Relaxed point defects in GaN (P63mc)

Each is one defect in a periodic cell, named by the atoms that it adds and removes. Nearby atoms may have rearranged, and its site needn't be the most stable one. Unless it was free, the lattice is the bulk crystal's, which may come from another functional.

Cr in place of one Ga atom (CrGa35N36, charge +3), loosely relaxed in HSE06:
72
Lattice="9.5494 0 0 4.7747 8.27 0 0 0 10.3669" pbc="T T T"
Ga 3.237 1.887 0.027
Ga 6.328 1.884 0.026
Ga 4.784 4.597 0.006
Ga 7.902 4.618 0.029
Ga 11.212 4.614 0.027
Ga 6.361 7.287 0.029
Ga 12.754 7.292 0.026
Ga 9.557 7.354 0.021
N 9.551 1.836 1.721
N 3.186 1.841 1.949
N 6.37 1.843 1.95
N 7.957 4.592 1.949
N 11.148 4.59 1.949
N 6.367 7.346 1.949
N 12.741 7.345 1.949
N 4.778 4.593 1.951
N 9.553 7.35 1.962
Ga 1.666 0.876 2.599
Ga 4.778 0.908 2.611
Ga 7.887 0.874 2.601
Ga 3.197 3.68 2.616
Ga 6.36 3.681 2.616
Ga 9.552 3.757 2.6
Ga 4.779 6.419 2.617
Ga 7.97 6.436 2.613
Ga 11.136 6.436 2.611
N 1.594 0.924 4.52
N 7.969 0.924 4.521
N 9.556 3.673 4.521
N 4.783 0.923 4.551
N 3.19 3.678 4.554
N 6.376 3.679 4.555
N 4.784 6.436 4.555
N 7.965 6.435 4.553
N 11.15 6.434 4.551
Ga 9.556 1.839 5.142
Ga 3.196 1.846 5.179
Ga 6.368 1.847 5.181
Ga 4.782 4.597 5.187
Ga 7.958 4.6 5.182
Ga 11.156 4.599 5.179
Ga 6.372 7.347 5.181
Ga 12.743 7.346 5.18
Ga 9.558 7.354 5.19
N 9.551 1.835 7.106
N 4.778 4.593 7.138
N 9.553 7.35 7.142
N 3.18 1.833 7.152
N 6.375 1.834 7.153
N 7.969 4.589 7.156
N 11.138 4.589 7.152
N 6.37 7.358 7.155
N 12.736 7.356 7.153
Ga 1.586 0.925 7.69
Ga 7.967 0.922 7.693
Ga 9.555 3.663 7.689
Ga 4.778 0.91 7.76
Ga 3.193 3.678 7.757
Ga 6.363 3.678 7.759
Ga 4.778 6.424 7.76
Ga 7.97 6.436 7.763
Ga 11.137 6.435 7.76
N 4.781 0.919 9.728
N 3.19 3.678 9.717
N 6.377 3.677 9.719
N 4.784 6.438 9.72
N 7.97 6.436 9.728
N 11.145 6.434 9.728
N 1.447 1.026 9.792
N 8.102 1.004 9.791
N 9.569 3.492 9.791
Cr 9.549 1.835 10.356

Cr in place of one Ga atom (CrGa35N36, charge +2, atomic moments summing to 0.9 μB), relaxed in HSE06:
72
Lattice="9.5494 0 0 4.7747 8.27 0 0 0 10.3669" pbc="T T T"
Ga 3.217 1.875 0.025
Ga 6.345 1.873 0.02
Ga 4.786 4.6 0.006
Ga 7.928 4.61 0.017
Ga 11.19 4.603 0.025
Ga 6.366 7.313 0.016
Ga 12.752 7.312 0.018
Ga 9.56 7.356 0.019
N 9.55 1.835 1.78
N 7.957 4.595 1.946
N 6.37 7.345 1.945
N 3.186 1.84 1.958
N 6.367 1.842 1.952
N 4.779 4.594 1.954
N 11.147 4.59 1.957
N 12.739 7.344 1.95
N 9.554 7.351 1.963
Ga 1.628 0.892 2.581
Ga 4.776 0.913 2.609
Ga 7.912 0.888 2.59
Ga 3.193 3.679 2.612
Ga 6.363 3.68 2.61
Ga 9.547 3.715 2.581
Ga 4.78 6.423 2.608
Ga 7.967 6.434 2.605
Ga 11.139 6.431 2.608
N 1.593 0.924 4.518
N 7.969 0.923 4.522
N 9.556 3.671 4.518
N 7.966 6.435 4.55
N 4.783 0.923 4.554
N 3.19 3.678 4.555
N 6.376 3.679 4.553
N 4.784 6.436 4.552
N 11.149 6.435 4.553
Ga 3.19 1.842 5.18
Ga 6.372 1.844 5.182
Ga 9.556 1.84 5.152
Ga 4.782 4.597 5.186
Ga 7.964 4.598 5.18
Ga 11.149 4.596 5.18
Ga 12.742 7.35 5.18
Ga 6.373 7.352 5.178
Ga 9.557 7.354 5.19
N 3.179 1.833 7.148
N 9.548 1.833 7.112
N 4.777 4.592 7.139
N 7.966 4.59 7.147
N 11.138 4.588 7.147
N 6.37 7.355 7.146
N 9.554 7.351 7.144
N 6.374 1.834 7.152
N 12.735 7.354 7.15
Ga 1.585 0.921 7.72
Ga 7.965 0.919 7.72
Ga 9.551 3.663 7.721
Ga 4.775 0.913 7.768
Ga 3.189 3.677 7.767
Ga 6.365 3.679 7.765
Ga 4.779 6.426 7.764
Ga 7.966 6.434 7.763
Ga 11.139 6.431 7.767
N 4.78 0.922 9.733
N 3.194 3.681 9.726
N 6.38 3.682 9.723
N 4.788 6.438 9.723
N 7.972 6.438 9.726
N 11.147 6.433 9.732
N 1.5 1.015 9.757
N 8.055 0.976 9.793
N 9.586 3.544 9.754
Cr 9.55 1.835 10.346

Cr in place of one Ga atom (CrGa35N36, charge +1, atomic moments summing to 1.9 μB), relaxed in HSE06:
72
Lattice="9.5494 0 0 4.7747 8.27 0 0 0 10.3669" pbc="T T T"
Ga 3.201 1.859 0.012
Ga 6.357 1.858 0.014
Ga 4.784 4.598 0.002
Ga 7.947 4.603 0.011
Ga 11.169 4.597 0.012
Ga 6.37 7.334 0.01
Ga 12.745 7.33 0.012
Ga 9.556 7.353 0.01
N 9.551 1.836 1.855
N 3.188 1.839 1.954
N 6.367 1.839 1.955
N 4.778 4.594 1.954
N 7.959 4.594 1.952
N 11.147 4.593 1.953
N 6.37 7.347 1.951
N 9.553 7.35 1.958
N 12.736 7.346 1.953
Ga 1.609 0.91 2.58
Ga 4.778 0.916 2.6
Ga 7.946 0.908 2.582
Ga 3.19 3.677 2.601
Ga 6.366 3.678 2.602
Ga 9.553 3.691 2.581
Ga 4.779 6.428 2.601
Ga 7.963 6.432 2.599
Ga 11.142 6.431 2.599
N 1.596 0.924 4.528
N 4.783 0.922 4.549
N 7.969 0.923 4.53
N 3.192 3.679 4.549
N 9.557 3.674 4.529
N 4.784 6.435 4.549
N 7.966 6.435 4.549
N 11.149 6.435 4.549
N 6.375 3.679 4.55
Ga 3.19 1.842 5.179
Ga 6.374 1.842 5.18
Ga 9.557 1.84 5.167
Ga 4.783 4.598 5.186
Ga 7.966 4.597 5.181
Ga 11.149 4.596 5.18
Ga 6.374 7.354 5.179
Ga 9.557 7.354 5.186
Ga 12.741 7.353 5.178
N 3.183 1.835 7.141
N 6.372 1.835 7.143
N 9.551 1.835 7.127
N 4.778 4.594 7.139
N 7.965 4.591 7.144
N 11.141 4.591 7.141
N 9.553 7.35 7.14
N 6.37 7.354 7.142
N 12.735 7.352 7.14
Ga 1.593 0.92 7.749
Ga 7.962 0.917 7.746
Ga 4.777 0.916 7.769
Ga 3.189 3.676 7.771
Ga 6.368 3.676 7.771
Ga 9.554 3.671 7.75
Ga 4.779 6.43 7.77
Ga 7.964 6.433 7.77
Ga 11.142 6.431 7.769
N 4.78 0.921 9.73
N 1.546 0.959 9.749
N 9.561 3.612 9.749
N 3.193 3.68 9.727
N 6.376 3.679 9.728
N 4.784 6.436 9.727
N 7.967 6.435 9.728
N 11.147 6.432 9.729
N 8.012 0.949 9.751
Cr 9.549 1.834 10.339

Cr in place of one Ga atom (CrGa35N36, atomic moments summing to 2.6 μB), relaxed in HSE06:
72
Lattice="9.5494 0 0 4.7747 8.27 0 0 0 10.3669" pbc="T T T"
Ga 3.195 1.825 0
Ga 6.386 1.844 0.001
Ga 7.949 4.611 0.01
Ga 11.142 4.61 0.005
Ga 6.376 7.33 0.005
Ga 12.75 7.354 0
N 9.561 1.851 1.919
N 3.188 1.834 1.953
N 6.372 1.838 1.954
N 4.773 4.59 1.952
N 7.953 4.6 1.961
N 11.145 4.598 1.957
N 6.37 7.343 1.958
N 9.553 7.351 1.953
N 12.738 7.352 1.953
Ga 1.592 0.916 2.579
Ga 4.781 0.919 2.591
Ga 7.972 0.925 2.575
Ga 3.183 3.672 2.592
Ga 6.366 3.675 2.594
Ga 9.548 3.68 2.584
Ga 4.777 6.428 2.591
Ga 7.963 6.434 2.597
Ga 11.146 6.436 2.592
N 1.597 0.922 4.539
N 4.785 0.922 4.545
N 7.972 0.926 4.537
N 3.188 3.678 4.546
N 6.372 3.679 4.547
N 9.556 3.68 4.543
N 4.781 6.432 4.543
N 7.968 6.437 4.548
N 11.149 6.438 4.545
Ga 3.19 1.839 5.179
Ga 6.377 1.841 5.179
Ga 9.56 1.844 5.186
Ga 4.779 4.596 5.184
Ga 7.963 4.599 5.181
Ga 11.147 4.599 5.181
Ga 6.372 7.352 5.177
Ga 9.558 7.355 5.186
Ga 12.742 7.357 5.177
N 3.187 1.833 7.134
N 6.37 1.836 7.135
N 4.772 4.588 7.138
N 7.954 4.594 7.134
N 11.142 4.595 7.137
N 6.367 7.34 7.128
N 9.552 7.349 7.14
N 12.737 7.348 7.132
N 9.558 1.84 7.151
Ga 1.606 0.901 7.772
Ga 4.78 0.917 7.776
Ga 7.959 0.914 7.766
Ga 3.18 3.67 7.776
Ga 6.366 3.674 7.776
Ga 9.546 3.691 7.779
Ga 4.777 6.427 7.774
Ga 7.959 6.43 7.78
Ga 11.144 6.433 7.776
N 1.628 0.863 9.725
N 4.795 0.922 9.73
N 7.975 0.919 9.727
N 3.174 3.667 9.731
N 6.367 3.68 9.73
N 9.528 3.734 9.737
N 4.781 6.422 9.727
N 7.966 6.434 9.729
N 11.155 6.443 9.729
Cr 9.577 1.851 10.322
Ga 4.769 4.587 10.365
Ga 9.555 7.352 10.364

Cr in place of one Ga atom (CrGa35N36, charge -1, atomic moments summing to 3.3 μB), relaxed in HSE06:
72
Lattice="9.5494 0 0 4.7747 8.27 0 0 0 10.3669" pbc="T T T"
Cr 9.548 1.828 0.007
Ga 7.959 4.599 0.002
Ga 6.372 7.345 0.003
N 6.385 1.838 1.944
N 9.557 7.352 1.949
N 12.745 7.363 1.944
N 3.202 1.836 1.958
N 4.778 4.593 1.952
N 7.963 4.601 1.964
N 11.152 4.607 1.958
N 6.377 7.348 1.964
N 9.6 1.864 2.074
Ga 1.607 0.923 2.607
Ga 4.793 0.921 2.58
Ga 7.998 0.939 2.58
Ga 3.184 3.673 2.587
Ga 6.375 3.675 2.582
Ga 9.563 3.684 2.607
Ga 4.781 6.436 2.582
Ga 7.966 6.434 2.592
Ga 11.155 6.443 2.58
N 4.787 0.922 4.537
N 7.966 0.923 4.545
N 3.191 3.679 4.544
N 6.374 3.683 4.537
N 4.786 6.433 4.537
N 7.971 6.439 4.547
N 11.151 6.44 4.537
N 1.62 0.914 4.567
N 9.56 3.7 4.567
Ga 3.199 1.84 5.191
Ga 6.376 1.844 5.172
Ga 9.567 1.847 5.17
Ga 4.781 4.597 5.182
Ga 7.964 4.602 5.188
Ga 11.151 4.605 5.191
Ga 6.377 7.351 5.188
Ga 9.561 7.357 5.185
Ga 12.743 7.355 5.172
N 3.186 1.835 7.137
N 6.354 1.843 7.114
N 9.553 1.837 7.122
N 4.769 4.588 7.135
N 7.946 4.595 7.131
N 11.143 4.593 7.138
N 6.365 7.335 7.131
N 9.55 7.348 7.138
N 12.733 7.332 7.114
Ga 7.95 0.911 7.742
Ga 1.59 0.906 7.79
Ga 4.776 0.919 7.784
Ga 3.176 3.669 7.783
Ga 6.364 3.672 7.777
Ga 9.54 3.675 7.792
Ga 4.773 6.428 7.776
Ga 7.956 6.427 7.79
Ga 11.144 6.428 7.784
N 7.89 0.878 9.636
N 1.665 0.841 9.707
N 4.779 0.924 9.732
N 3.174 3.668 9.735
N 6.358 3.678 9.729
N 9.521 3.775 9.707
N 4.775 6.42 9.728
N 7.96 6.431 9.735
N 11.149 6.43 9.731
Ga 6.389 1.828 10.342
Ga 12.738 7.373 10.343
Ga 3.17 1.817 10.364
Ga 4.765 4.587 10.362
Ga 11.118 4.59 10.364
Ga 9.553 7.35 10.354

Cr in place of one Ga atom (CrGa35N36, charge -2, atomic moments summing to 3.8 μB), loosely relaxed in HSE06:
72
Lattice="9.5494 0 0 4.7747 8.27 0 0 0 10.3669" pbc="T T T"
Cr 9.656 1.825 0.115
N 9.551 7.35 1.948
N 3.189 1.832 1.961
N 6.36 1.834 1.956
N 4.774 4.595 1.952
N 7.957 4.6 1.956
N 11.14 4.603 1.964
N 6.371 7.349 1.958
N 12.727 7.348 1.959
N 9.527 1.841 2.184
Ga 1.574 0.929 2.588
Ga 4.775 0.917 2.578
Ga 7.955 0.919 2.605
Ga 3.175 3.671 2.574
Ga 6.373 3.67 2.575
Ga 9.548 3.671 2.6
Ga 4.773 6.441 2.575
Ga 7.959 6.433 2.575
Ga 11.142 6.433 2.581
N 4.783 0.916 4.538
N 3.192 3.682 4.533
N 6.37 3.679 4.534
N 4.778 6.433 4.533
N 7.97 6.436 4.534
N 11.143 6.439 4.542
N 1.615 0.912 4.561
N 7.941 0.91 4.573
N 9.556 3.705 4.57
Ga 3.196 1.842 5.173
Ga 6.366 1.841 5.188
Ga 9.552 1.843 5.153
Ga 4.782 4.598 5.178
Ga 7.96 4.603 5.184
Ga 11.15 4.604 5.184
Ga 6.376 7.348 5.172
Ga 9.556 7.354 5.191
Ga 12.734 7.35 5.188
N 3.203 1.848 7.109
N 6.359 1.843 7.127
N 9.551 1.836 7.101
N 4.779 4.593 7.128
N 7.947 4.598 7.12
N 11.157 4.599 7.122
N 6.367 7.328 7.107
N 9.552 7.35 7.145
N 12.736 7.337 7.127
Ga 1.601 0.912 7.75
Ga 4.776 0.925 7.8
Ga 7.964 0.919 7.79
Ga 3.185 3.673 7.778
Ga 6.371 3.673 7.781
Ga 9.551 3.674 7.778
Ga 4.778 6.433 7.779
Ga 7.954 6.427 7.798
Ga 11.149 6.426 7.804
N 1.743 0.831 9.614
N 4.781 0.935 9.743
N 7.878 0.873 9.674
N 3.201 3.684 9.723
N 6.368 3.68 9.729
N 9.55 3.805 9.653
N 4.781 6.425 9.724
N 7.956 6.43 9.739
N 11.159 6.426 9.746
Ga 9.556 7.352 10.348
Ga 3.15 1.833 10.356
Ga 6.404 1.827 10.354
Ga 4.782 4.597 10.358
Ga 7.989 4.579 10.352
Ga 11.121 4.564 10.359
Ga 6.363 7.385 10.354
Ga 12.75 7.391 10.357
